Relaxed structures: amorphous As50Sn5Te45

A learned potential made each cell by melting and quenching, and DFT then relaxed it at 0 K.

A cell of the glass, with its volume free (As50Sn5Te45), relaxed in r2SCAN+rVV10:
100
Lattice="14.5666 0 0 0 14.5666 0 0 0 14.5666" pbc="T T T"
Te 0.251 4.039 0.005
As 7.894 12.227 0.01
As 5.891 5.499 0.098
As 2.068 6.692 0.285
As 12.605 2.392 0.584
As 7.003 14.465 0.634
Te 11.762 9.789 0.673
Te 14.386 12.481 0.747
As 1.152 0.171 0.773
Te 9.192 6.991 0.808
As 4.848 13.205 1.153
Te 10.547 0.445 1.484
Te 5.951 3.288 1.659
As 5.461 10.801 1.69
Te 4.914 7.205 1.87
Te 12.021 5.605 2.005
As 14.366 1.674 2.232
As 8.482 3.911 2.432
Te 7.906 11.325 2.543
As 12.366 8.111 2.716
Te 0.356 8.617 2.679
Te 3.003 14.359 2.662
As 8.087 7.691 3.088
As 14.43 12.301 3.342
Te 2.123 4.651 3.645
Te 3.712 10.43 3.607
Te 11.916 11.496 3.577
As 11.286 14.122 3.825
As 13.695 0.049 3.988
As 8.599 1.946 3.96
Sn 5.055 5.14 4.032
As 8.162 5.523 4.244
Te 6.282 13.79 4.3
Sn 10.893 5.537 4.74
Te 9.822 8.829 4.933
Te 10.884 2.616 5.046
As 5.06 1.475 5.099
As 1.457 2.624 5.246
Sn 1.527 7.401 5.195
Te 7.25 9.788 5.743
Te 4.443 7.778 5.809
Te 7.12 2.796 6.004
Sn 4.706 11.828 5.984
As 14.06 3.883 6.059
Te 2.448 13.659 6.087
Te 8.712 13.765 6.297
As 14.072 11.504 6.664
As 13.435 8.131 6.772
Te 1.749 10.114 6.782
As 12.757 0.237 6.947
As 4.083 0.728 7.248
As 2.698 2.764 7.426
Te 4.972 5.526 7.367
Te 1.113 5.377 7.559
As 12.002 6.409 7.788
As 13.359 2.45 7.98
Te 10.598 10.162 8.12
Te 8.448 6.564 8.225
As 14.495 13.452 8.227
As 7.518 10.44 8.327
Te 6.962 13.067 8.326
As 13.171 10.019 8.401
Te 10.696 14.173 8.536
As 14.169 7.067 8.833
As 0.965 1.726 8.945
Te 5.285 9.366 9.235
As 10.532 7.753 9.285
As 9.434 3.123 9.492
Te 6.921 2.459 9.724
As 1.945 11.726 9.933
Te 4.206 5.808 10.012
As 4.311 12.494 10.089
Te 12.919 12.927 10.342
Te 3.842 0.523 10.519
Sn 6.77 7.213 10.575
Te 0.926 3.709 10.707
As 2.065 9.412 10.811
As 10.09 1.241 10.992
As 12.423 2.05 11.064
As 9.484 4.775 11.346
Te 9.287 11.558 11.441
Te 12.087 4.642 11.532
As 9.216 9.007 11.895
Te 0.781 13.072 11.861
As 4.201 9.368 12.092
As 5.116 11.669 12.273
As 6.635 2.615 12.389
As 6.527 0.144 12.772
As 0.608 9.648 12.824
As 0.964 2.139 12.886
Te 11.608 8.256 12.87
Te 0.148 7.024 12.999
As 4.12 0.566 13.121
As 13.286 1.017 13.156
Te 9.119 2.869 13.176
Te 3.642 5.189 13.309
As 3.43 12.829 13.657
Te 10.291 12.939 13.792
Te 7.506 8.703 13.928
Te 2.668 9.345 14.475

A cell of the glass, with its volume free (As50Sn5Te45), relaxed in r2SCAN+rVV10:
100
Lattice="14.4609 0 0 0 14.4609 0 0 0 14.4609" pbc="T T T"
Sn 5.57 1.029 0.434
Te 0.884 1.356 0.409
Sn 13.364 5.301 0.648
Te 6.595 9.218 0.564
Te 8.472 0.74 0.94
As 5.071 12.741 1.075
As 3.322 10.841 1.217
Te 11.959 1.987 1.263
Te 12.365 13.659 1.27
As 8.678 11.908 1.504
As 1.323 12.337 1.457
Te 13.871 10.504 1.644
As 8.922 9.422 1.767
Te 8.869 4.94 1.895
Te 11.652 7.209 2.001
Sn 2.09 8.181 2.126
As 6.617 3.446 2.21
As 4.795 5.125 2.196
Te 3.527 1.331 2.854
Te 0.882 5.495 2.932
As 6.548 11.923 2.932
Te 10.536 12.803 3.185
As 6.251 6.835 3.263
Te 0.584 1.391 3.958
As 13.18 6.595 4.125
Te 4.267 8.354 4.102
Te 0.346 9.555 4.076
As 6.725 14.061 4.228
Te 12.247 4.101 4.365
As 9.718 4.809 4.45
Te 3.178 12.184 4.442
As 9.005 2.434 4.531
Te 8.002 9.556 4.548
As 6.574 3.006 4.658
Te 10.676 9.726 4.842
As 4.385 0.049 4.963
Te 12.529 0.671 5.239
Te 0.332 13.354 5.2
Te 6.609 5.494 5.605
Te 2.791 3.407 6.144
As 7.372 12.73 6.241
As 9.584 13.944 6.378
Sn 3.637 6.208 6.499
As 4.42 11.121 6.528
As 9.561 1.935 6.921
Te 10.759 7.456 6.877
Te 0.401 6.648 7.104
As 2.762 9.355 7.195
As 14.296 4.088 7.443
As 10.373 4.829 7.448
Te 13.359 10.957 7.376
Te 6.677 8.917 7.919
Te 13.65 0.759 8.217
As 9.053 11.026 8.234
As 6.401 13.873 8.188
Te 7.416 2.584 8.331
Te 3.89 12.959 8.327
As 1.399 11.057 8.427
As 10.631 12.968 8.367
As 3.296 3.022 8.679
Sn 12.925 8.115 8.889
As 12.279 4.372 8.999
As 8.389 5.008 8.989
Te 4.286 5.453 9.446
Te 4.167 8.856 9.384
As 8.63 7.821 9.518
As 11.745 2.014 9.649
As 1.092 3.728 9.589
As 7.498 12.275 9.745
As 10.185 9.748 10.033
As 13.014 11.637 10.012
As 9.259 14.024 10.136
As 1.775 6.084 10.189
Te 0.319 13.581 10.31
Te 0.581 9.847 10.624
As 9.623 4.27 11.02
Te 13.074 5.941 11.185
As 6.081 2.994 11.3
Te 3.046 0.952 11.419
Te 5.902 0.372 11.734
Te 7.367 7.565 11.794
As 12.6 1.384 11.925
Te 4.749 11.3 12.013
Te 10.039 6.673 12.15
As 9.111 10.587 12.108
Te 10.485 12.828 12.126
Te 0.401 2.66 12.413
As 7.931 3.713 12.747
As 1.934 5.741 12.762
As 9.043 1.51 12.994
Te 4.275 3.629 13.215
As 2.594 10.532 13.332
As 11.147 2.839 13.365
Te 14.423 7.478 13.37
As 1.056 12.511 13.41
Te 3.821 7.432 13.466
As 2.738 14.273 13.761
Te 10.751 9.57 13.897
As 6.533 11.661 13.883
As 5.592 5.658 14.33

A cell of the glass, with its volume free (As50Sn5Te45), relaxed in r2SCAN+rVV10:
100
Lattice="14.6007 0 0 0 14.6007 0 0 0 14.6007" pbc="T T T"
Te 11.995 0.547 0.199
Te 4.143 4.359 0.614
As 6.949 7.446 0.643
Te 12.379 4.625 0.686
Te 7.182 11.707 0.736
As 0.01 9.173 0.878
Te 9.076 13.733 1.017
As 11.345 11.399 1.068
Te 0.972 1.737 1.272
As 14.544 12.819 1.26
As 6.074 2.784 1.557
Te 2.02 10.571 1.948
Te 1.07 6.26 2.048
As 10.105 8.04 2.102
As 3.699 8.557 2.067
As 7.966 9.216 2.095
As 12.276 13.404 2.215
As 5.853 6.34 2.645
As 2.423 4.124 2.694
Te 7.761 4.54 2.7
Te 4.116 13.649 2.684
As 11.499 9.865 3.022
Sn 6.554 11.953 3.65
Te 7.471 0.28 3.682
Te 10.931 2.211 3.672
As 12.26 6.094 3.889
As 4.283 1.99 4.095
As 4.825 9.526 4.116
As 1.96 13.493 4.208
As 6.823 8.016 4.264
Te 9.509 10.814 4.434
As 13.88 4.253 4.459
As 9.875 0.078 4.862
Te 3.759 4.539 4.947
Te 2.747 7.952 5.093
Te 2.036 1.311 5.257
As 13.688 7.65 5.283
Te 10.258 5.73 5.528
Te 1.03 10.218 5.615
As 5.804 0.86 5.719
As 12.551 2.599 5.685
Te 12.808 12.071 5.969
As 2.763 12.182 6.186
As 0.162 5.6 6.364
As 7.171 2.708 6.642
Te 6.473 6.655 6.674
As 14.277 14.147 6.713
Te 11.806 8.516 6.948
Te 7.003 12.145 7.094
Te 9.204 1.081 7.177
As 11.243 4.015 7.251
Sn 3.802 7.706 7.917
As 7.832 8.62 7.882
As 13.419 10.425 7.956
As 13.033 5.509 8.139
As 1.31 12.925 8.082
As 5.885 10.114 8.333
Te 3.348 4.889 8.548
Te 9.531 11.992 8.474
As 2.534 0.4 8.692
Te 12.829 0.492 8.727
Te 6.071 2.314 9.013
Te 0.79 7.936 8.976
As 5.849 4.929 9.427
Te 4.494 13.446 9.53
Te 9.171 5.447 9.569
Te 14.414 3.921 9.752
As 8.307 14.033 9.761
As 7.8 7.695 10.19
As 2.439 9.688 10.158
Te 11.995 11.146 10.19
As 1.366 5.914 10.616
As 10.047 8.693 10.677
Te 13.677 13.39 10.724
As 1.618 0.61 11.044
Te 6.121 10.323 11.037
Te 4.121 7.928 11.135
Te 10.009 0.857 11.205
As 10.9 6.422 11.32
Te 3.029 2.776 11.654
Te 7.412 12.846 11.936
As 0.99 10.488 12.028
As 3.585 14.001 11.951
As 7.806 3.267 12.093
Te 5.837 5.12 12.1
Te 14.127 7.026 12.491
Te 11.719 3.421 12.841
Sn 10.521 13.178 12.963
Te 9.634 9.714 13.107
As 9.271 6.409 13.209
Te 2.791 11.925 13.325
As 1.396 8.535 13.516
Te 6.803 1.575 13.867
As 9.37 4.02 13.91
As 14.55 0.002 14.156
Sn 3.563 1.477 14.257
Sn 0.463 4.586 14.253
As 10.993 7.771 14.381
As 13.504 11.118 14.408
Te 5.156 9.261 14.565

A cell of the glass, with its volume free (As50Sn5Te45), relaxed in r2SCAN+rVV10:
100
Lattice="14.5689 0 0 0 14.5689 0 0 0 14.5689" pbc="T T T"
As 8.347 11.856 0.524
Te 12.049 2.559 0.581
As 0.603 4.895 0.795
Te 3.243 4.993 0.822
As 4.656 13.58 0.801
As 6.425 10.316 0.924
As 6.845 0.204 1.16
Te 7.421 6.451 1.244
Sn 10.272 0.062 1.397
Te 0.457 13.566 1.437
As 6.092 2.55 1.683
Te 11.627 6.122 2.096
Te 14.507 9.324 2.22
Te 8.517 3.424 2.296
Te 12.455 12.847 2.289
As 3.24 10.19 2.37
Te 9.062 12.026 3.018
Te 3.356 0.978 3.119
As 7.992 8.083 3.206
Te 10.628 8.435 3.221
As 4.86 11.801 3.391
As 0.521 7.031 3.482
As 4.347 8.265 3.575
As 6.911 14.422 3.656
As 5.581 2.004 4.047
As 1.464 10.498 4.023
As 1.018 12.911 3.959
Te 9.11 1.283 4.058
Te 14.561 2.234 4.45
Te 3.106 4.753 4.493
As 3.364 13.395 4.637
As 7.816 6.074 4.692
Te 11.57 4.254 4.963
As 2.533 7.302 5
As 12.448 0.932 5.18
Te 5.131 10.024 5.399
As 12.631 11.618 5.361
Te 13.415 7.506 5.467
As 10.102 6.359 5.661
As 10.395 12.602 5.796
As 1.782 1.409 6.226
Te 9.177 10.363 6.404
As 13.522 13.678 6.518
As 6.531 7.088 6.573
As 0.35 9.117 6.834
As 2.581 3.666 6.907
As 0.32 4.683 6.925
Te 6.255 13.315 6.935
As 11.582 2.429 6.991
Te 6.319 4.494 7.123
Te 7.28 1.227 7.631
Te 12.739 10.33 7.677
As 9.596 5.673 8.029
Te 1.929 11.868 8.142
Te 11.332 13.682 8.084
As 8.291 7.858 8.159
As 0.337 1.108 8.281
As 13.542 3.174 8.374
As 3.871 0.606 8.707
Sn 8.065 11.976 8.748
Te 11.989 6.362 8.83
Te 1.376 5.81 9.112
Te 5.808 10.194 9.095
As 0.265 8.178 9.151
As 4.618 6.929 9.339
As 5.207 4.513 9.506
As 3.944 12.857 9.572
As 5.918 1.381 9.91
Te 2.317 9.644 9.946
Te 9.063 3.407 10.082
Te 2.081 1.877 10.194
As 6.783 7.986 10.156
Sn 10.602 8.533 10.369
As 7.199 5.164 10.841
As 9.588 0.082 10.887
Te 12.028 1.355 10.934
Te 6.675 13.745 11.096
As 10.669 12.457 11.309
Te 14.406 12.993 11.427
As 10.962 4.452 11.664
Te 3.596 7.274 11.73
Te 13.17 9.318 11.857
Te 8.749 10.688 11.904
Sn 2.628 13.043 11.955
Te 9.701 6.676 12.41
Sn 3.432 4.378 12.554
Te 0.181 4.679 12.76
Te 8.646 1.289 13.056
Te 13.477 0.827 13.241
Te 6.413 4.357 13.161
As 13.585 11.424 13.4
Te 3.506 0.627 13.55
Te 2.95 10.854 13.643
As 11.326 12.499 13.694
As 9.984 3.504 13.794
Te 7.012 8.376 13.813
As 5.411 11.749 13.752
As 0.52 6.985 14.073
As 10.065 10.348 14.185
Te 12.555 7.659 14.326

A cell of the glass, with its volume free (As50Sn5Te45), relaxed in r2SCAN+rVV10:
100
Lattice="14.8076 0 0 0 14.8076 0 0 0 14.8076" pbc="T T T"
Te 0.123 12.52 0.013
As 14.656 2.383 0.107
As 6.311 11.914 0.07
As 2.845 4.341 0.396
As 6.579 8.476 0.54
Te 10.733 8.149 0.613
Sn 8.516 1.474 0.66
As 9.061 6.083 0.694
As 3.569 2.043 1.048
As 0.484 4.504 1.116
Te 1.325 8.735 1.147
As 5.145 10.231 1.533
As 8.352 12.275 1.493
As 11.023 4.931 1.615
As 11.09 1.218 1.746
As 6.27 4.214 1.819
Te 4.318 6.038 1.828
Te 1.296 1.021 1.913
As 0.166 10.939 2.123
As 8.098 8.497 2.502
Te 7.709 14.394 2.827
As 5.146 2.308 2.963
Te 13.731 6.916 3.002
Te 9.937 3.062 3.279
Te 2.143 12.025 3.44
Te 7.685 10.856 3.626
Te 10.816 14.318 3.712
As 7.39 5.161 3.876
As 13.683 2.782 3.993
Te 1.456 6.658 4.138
Te 6.152 7.485 4.068
Te 13.601 0.135 4.167
As 3.914 3.674 4.608
Sn 3.584 9.876 4.813
As 4.718 14.022 4.879
As 11.727 3.65 5.196
Te 10.126 7.725 5.226
Te 2.264 0.126 5.341
Sn 12.859 7.856 5.445
As 7.184 1.97 5.494
As 6.063 4.197 5.714
Te 13.954 10.331 6.062
Te 0.108 3.081 6.321
Te 4.88 11.916 6.42
As 3.467 2.14 6.523
As 1.129 5.559 6.482
As 5.471 0.684 6.786
As 11.11 1.813 6.765
Te 10.885 12.294 6.806
Te 8.444 13.598 6.823
Sn 9.973 9.661 7.22
Te 8.803 2.979 7.326
As 13.949 6.613 7.512
Te 2.695 8.588 7.511
As 0.119 8.884 8.089
Te 7.33 9.516 8.065
As 2.094 12.243 8.329
Te 13.876 14.321 8.606
As 3.863 4.976 8.729
Te 12.347 3.085 8.78
Te 11.644 8.64 9.209
As 2.945 14.447 9.192
Te 8.277 14.751 9.328
As 6.914 6.104 9.41
Te 1.514 4.146 9.587
Te 10.506 6.038 9.617
Te 4.971 2.791 9.734
Te 3.134 10.437 9.907
As 0.151 12.363 9.934
As 7.354 3.759 10.253
As 11.8 14.538 10.257
As 8.413 9.401 10.443
Te 6.762 12.738 10.476
Te 4.641 6.67 10.601
Te 10.337 3.019 10.727
Te 11.043 12.046 10.655
As 0.315 6.086 10.858
As 4.668 14.172 11.006
As 8.481 7.003 11.064
As 1.452 14.036 11.201
Te 6.169 9.491 11.87
As 3.218 12.448 11.947
As 13.836 4.384 12.219
Te 13.08 0.126 12.513
As 0.839 2.686 12.618
As 2.804 4.215 12.736
Te 11.451 8.093 12.745
Te 7.218 3.888 12.928
As 1.766 6.463 12.856
As 9.537 5.148 13.166
As 11.131 11.54 13.201
Te 8.985 14.319 13.416
Te 4.44 0.972 13.628
Te 13.389 10.21 13.602
As 7.731 10.124 13.881
As 14.455 5.957 14.075
Te 11.269 3.43 14.243
As 11.435 13.812 14.21
Te 3.327 9.865 14.417
Sn 3.193 13.003 14.701

A cell of the glass, with its volume free (As50Sn5Te45), relaxed in r2SCAN+rVV10:
100
Lattice="14.5792 0 0 0 14.5792 0 0 0 14.5792" pbc="T T T"
Te 1.416 7.858 0.143
Te 1.154 11.724 0.054
Te 3.907 9.885 0.398
Te 8.267 12.897 0.397
Te 13.662 6.138 0.46
As 6.866 0.509 0.764
As 9.495 2.266 1.008
As 1.759 3.969 0.957
As 5.694 12.903 1.145
Te 11.054 10.914 1.22
Te 0.224 13.968 1.361
Te 12.106 2.313 1.511
As 4.166 4.049 1.538
Sn 10.8 6.026 1.472
Sn 11.816 13.793 1.873
Te 7.311 8.069 2.016
Te 8.366 4.404 2.191
As 3.899 1.992 2.905
Te 14.037 10.025 2.861
Te 3.599 6.203 2.969
Te 0.628 3.003 3.144
Te 9.313 14.455 3.274
As 5.447 11.988 3.433
As 1.958 9.88 3.593
Te 10.402 7.906 3.656
As 5.943 6.652 3.958
Te 6.221 1.701 4.161
As 7.777 11.506 4.168
Te 11.948 4.297 4.256
Te 13.04 14.276 4.582
As 5.098 8.847 4.691
As 2.811 3.231 4.788
As 9.425 4.019 4.812
Te 4.458 13.928 4.87
Te 1.966 12.009 5.094
As 8.924 6.46 5.308
As 1.67 8.027 5.275
Sn 13.497 11.44 5.398
As 10.67 0.325 5.486
As 7.272 9.521 5.64
Te 10.754 10.797 5.763
As 12.577 6.24 6.009
Te 5.549 3.686 6.075
As 7.645 12.92 6.231
As 2.162 1.326 6.272
Te 1.268 5.067 6.732
As 3.627 8.541 6.674
Te 14.472 8.909 6.982
As 10.048 12.965 6.985
As 10.542 7.071 7.065
As 12.713 2.75 7.253
As 4.392 1.216 7.476
Te 10.112 3.202 7.546
As 6.48 11.061 7.461
Te 4.055 6.13 7.668
As 1.434 2.859 8.103
Te 6.72 7.122 8.127
As 13.122 5.054 8.177
Sn 1.569 11.008 8.278
Te 13.487 12.331 8.259
Te 7.443 0.694 8.684
As 10.637 5.401 8.89
As 3.527 13.81 8.909
As 8.177 9.971 8.975
As 3.71 2.982 9.125
As 0.061 0.019 9.218
As 12.488 1.259 9.265
Te 5.919 13.181 9.801
Te 9.35 12.068 10.236
As 1.592 7.736 10.416
Te 3.018 1.037 10.743
As 6.153 7.159 10.676
Te 10.94 8.856 10.681
As 6.718 3.659 10.79
As 13.951 6.74 10.9
Te 4.478 10.217 10.852
Te 8.581 1.861 11.007
As 7.025 9.43 11.143
Te 0.976 10.147 11.102
Te 12.733 2.97 11.237
As 8.099 5.708 11.184
Te 14.219 13.434 11.515
Te 0.568 4.526 11.642
As 11.043 6.748 12.272
As 9.751 10.51 12.358
Te 2.798 6.697 12.577
As 2.771 12.997 12.885
As 13.102 7.802 13.065
As 4.833 11.557 13.129
As 5.65 0.743 13.166
Te 5.549 3.389 13.187
Te 9.901 3.736 13.382
As 11.815 11.601 13.368
Sn 13.575 0.952 13.496
Te 10.878 14.091 13.465
Te 1.901 2.073 13.671
As 8.045 5.669 13.688
As 9.58 7.58 14.073
Te 5.629 7.709 14.433
As 3.615 0.131 14.537
